Relaxed surfaces of Hf3TiN2 (Amm2)

Miller indices refer to the conventional cell with roughly a = 3.2 Å, b = 7.5 Å, c = 7.3 Å. A slab's termination, or an adsorbate's site, needn't be the most stable one. Unless it was free, the lattice is the bulk crystal's, which may come from another functional.

A (010) slab (18 Hf, 12 N and 6 Ti atoms), relaxed in r2SCAN with the first 14 atoms held:
36
Lattice="3.198 0 0 0 14.5381 0 0 0 26.3041" pbc="T T F"
Hf 1.599 1.466 11.268
Hf 1.599 8.735 11.268
Hf 1.599 5.1 11.919
Hf 1.599 12.369 11.919
N 1.599 1.562 13.477
Ti 0 2.928 13.477
N 0 5.043 13.477
Hf 0 7.266 13.477
N 1.599 8.831 13.477
Ti 0 10.197 13.477
N 0 12.312 13.477
Hf 0 14.535 13.477
Hf 1.599 5.1 15.036
Hf 1.599 12.369 15.036
Hf 1.599 12.688 7.709
Hf 1.599 1.247 8.23
Hf 1.599 8.764 8.267
Hf 0 3.652 9.598
N 1.599 5.172 9.606
N 0 1.385 9.688
Ti 0 6.538 9.718
N 0 8.691 9.687
Hf 0 10.928 9.688
N 1.599 12.448 9.777
Ti 0 13.843 9.875
Hf 1.599 1.56 15.702
Hf 1.599 8.823 15.684
Ti 0 6.716 17.013
N 0 8.744 17.095
N 0 1.493 17.228
Hf 0 10.897 17.232
Ti 0 13.801 17.225
N 1.599 5.438 17.338
Hf 0 3.814 17.377
N 1.599 12.392 17.38
Hf 1.599 1.457 18.643

A (010) slab (18 Hf, 12 N and 6 Ti atoms), relaxed in r2SCAN with the first 15 atoms held:
36
Lattice="3.198 0 0 0 14.5381 0 0 0 26.3041" pbc="T T F"
Hf 1.599 12.688 6.459
Hf 1.599 1.247 6.98
Hf 1.599 8.764 7.017
Hf 0 3.652 8.348
N 0 1.385 8.438
N 1.599 5.172 8.356
N 0 8.691 8.437
Hf 0 10.928 8.438
Ti 0 6.538 8.468
N 1.599 12.448 8.527
Ti 0 13.843 8.625
Hf 1.599 1.466 10.018
Hf 1.599 8.735 10.018
Hf 1.599 5.1 10.669
Hf 1.599 12.369 10.669
N 1.599 1.548 12.233
Ti 0 2.933 12.164
N 0 5.03 12.205
N 1.599 8.819 12.196
Ti 0 10.219 12.176
Hf 0 -0.001 12.262
Hf 0 7.262 12.258
N 0 12.301 12.279
Hf 1.599 5.067 13.79
Hf 1.599 12.296 13.811
Hf 1.599 8.891 14.413
Hf 1.599 1.611 14.452
Ti 0 6.749 15.722
N 0 8.773 15.827
N 0 1.531 15.978
Hf 0 10.912 16.05
Ti 0 13.822 15.963
Hf 0 3.85 16.149
N 1.599 5.483 16.075
N 1.599 12.437 16.156
Hf 1.599 1.482 17.392

A (010) slab with F added as an adsorbate (1 F, 36 Hf, 24 N and 12 Ti atoms), relaxed in r2SCAN with the first 30 atoms held:
73
Lattice="6.396 0 0 0 14.5381 0 0 0 26.3041" pbc="T T F"
Hf 1.599 12.688 6.459
Hf 4.797 12.688 6.459
Hf 1.599 1.247 6.98
Hf 4.797 1.247 6.98
Hf 1.599 8.764 7.017
Hf 4.797 8.764 7.017
Hf 0 3.652 8.348
Hf 3.198 3.652 8.348
N 0 1.385 8.438
N 3.198 1.385 8.438
N 1.599 5.172 8.356
N 4.797 5.172 8.356
N 0 8.691 8.437
N 3.198 8.691 8.437
Hf 0 10.928 8.438
Hf 3.198 10.928 8.438
Ti 0 6.538 8.468
Ti 3.198 6.538 8.468
N 1.599 12.448 8.527
N 4.797 12.448 8.527
Ti 0 13.843 8.625
Ti 3.198 13.843 8.625
Hf 1.599 1.466 10.018
Hf 4.797 1.466 10.018
Hf 1.599 8.735 10.018
Hf 4.797 8.735 10.018
Hf 1.599 5.1 10.669
Hf 4.797 5.1 10.669
Hf 1.599 12.369 10.669
Hf 4.797 12.369 10.669
N 1.597 1.546 12.24
N 4.8 1.546 12.24
Ti 0 2.932 12.175
Ti 3.198 2.936 12.173
N 0 5.039 12.2
N 3.198 5.033 12.199
N 1.601 8.82 12.196
N 4.796 8.82 12.196
Ti 0 10.216 12.158
Ti 3.198 10.222 12.17
Hf 0 0.004 12.281
Hf 3.198 0.003 12.279
Hf 0 7.267 12.253
Hf 3.198 7.266 12.255
N 0 12.295 12.268
N 3.198 12.307 12.27
Hf 1.598 5.076 13.792
Hf 4.799 5.076 13.792
Hf 1.592 12.285 13.81
Hf 4.804 12.285 13.811
Hf 1.598 8.899 14.414
Hf 4.799 8.899 14.414
Hf 1.607 1.618 14.465
Hf 4.79 1.618 14.464
Ti 0.001 6.76 15.724
Ti 3.199 6.758 15.72
N 0 8.786 15.824
N 3.199 8.787 15.82
Ti 0 13.803 15.845
N 0.001 1.533 16.033
N 3.199 1.551 15.988
Hf 3.199 10.928 16.045
Ti 3.199 13.847 15.972
Hf 0.001 3.88 16.084
N 1.602 5.497 16.069
N 4.795 5.497 16.069
Hf 0.001 10.924 16.053
N 1.603 12.456 16.141
N 4.795 12.455 16.142
Hf 3.199 3.852 16.162
Hf 1.59 1.499 17.447
Hf 4.807 1.498 17.446
F 0.002 1.259 18.855

A (010) slab with F added as an adsorbate (1 F, 36 Hf, 24 N and 12 Ti atoms), relaxed in r2SCAN with the first 42 atoms held:
73
Lattice="6.396 0 0 0 14.5381 0 0 0 26.3041" pbc="T T F"
Hf 1.599 1.457 6.411
Hf 4.797 1.457 6.411
Hf 0 3.814 7.677
Hf 3.198 3.814 7.677
N 1.599 5.438 7.716
N 4.797 5.438 7.716
N 1.599 12.392 7.674
N 4.797 12.392 7.674
N 0 1.493 7.826
N 3.198 1.493 7.826
Hf 0 10.897 7.822
Hf 3.198 10.897 7.822
Ti 0 13.801 7.829
Ti 3.198 13.801 7.829
Ti 0 6.716 8.041
Ti 3.198 6.716 8.041
N 0 8.744 7.959
N 3.198 8.744 7.959
Hf 1.599 1.56 9.352
Hf 4.797 1.56 9.352
Hf 1.599 8.823 9.37
Hf 4.797 8.823 9.37
Hf 1.599 5.1 10.018
Hf 4.797 5.1 10.018
Hf 1.599 12.369 10.018
Hf 4.797 12.369 10.018
N 1.599 1.562 11.577
N 4.797 1.562 11.577
Ti 0 2.928 11.577
Ti 3.198 2.928 11.577
N 0 5.043 11.577
N 3.198 5.043 11.577
Hf 0 7.266 11.577
Hf 3.198 7.266 11.577
N 1.599 8.831 11.577
N 4.797 8.831 11.577
Ti 0 10.197 11.577
Ti 3.198 10.197 11.577
N 0 12.312 11.577
N 3.198 12.312 11.577
Hf 0 14.535 11.577
Hf 3.198 14.535 11.577
Hf 1.6 12.338 13.094
Hf 4.796 12.338 13.094
Hf 1.596 5.049 13.165
Hf 4.8 5.049 13.165
Hf 1.601 1.602 13.786
Hf 4.795 1.602 13.786
Hf 1.608 8.785 13.797
Hf 4.788 8.785 13.797
Ti 0 13.903 15.11
Ti 3.198 13.9 15.121
Ti 0 6.562 15.195
N 1.603 12.508 15.231
N 4.793 12.508 15.231
Ti 3.198 6.607 15.326
N 0 1.454 15.359
N 3.198 1.457 15.366
N 0 8.737 15.423
N 3.198 8.764 15.366
Hf 0 10.996 15.352
Hf 3.198 10.985 15.398
Hf 0 3.716 15.521
Hf 3.198 3.723 15.519
N 1.597 5.251 15.471
N 4.799 5.251 15.471
Hf 1.595 1.285 16.816
Hf 4.801 1.285 16.816
Hf 1.59 8.787 16.847
Hf 4.806 8.787 16.847
Hf 1.58 12.76 17.309
Hf 4.816 12.76 17.309
F 0 8.446 18.238
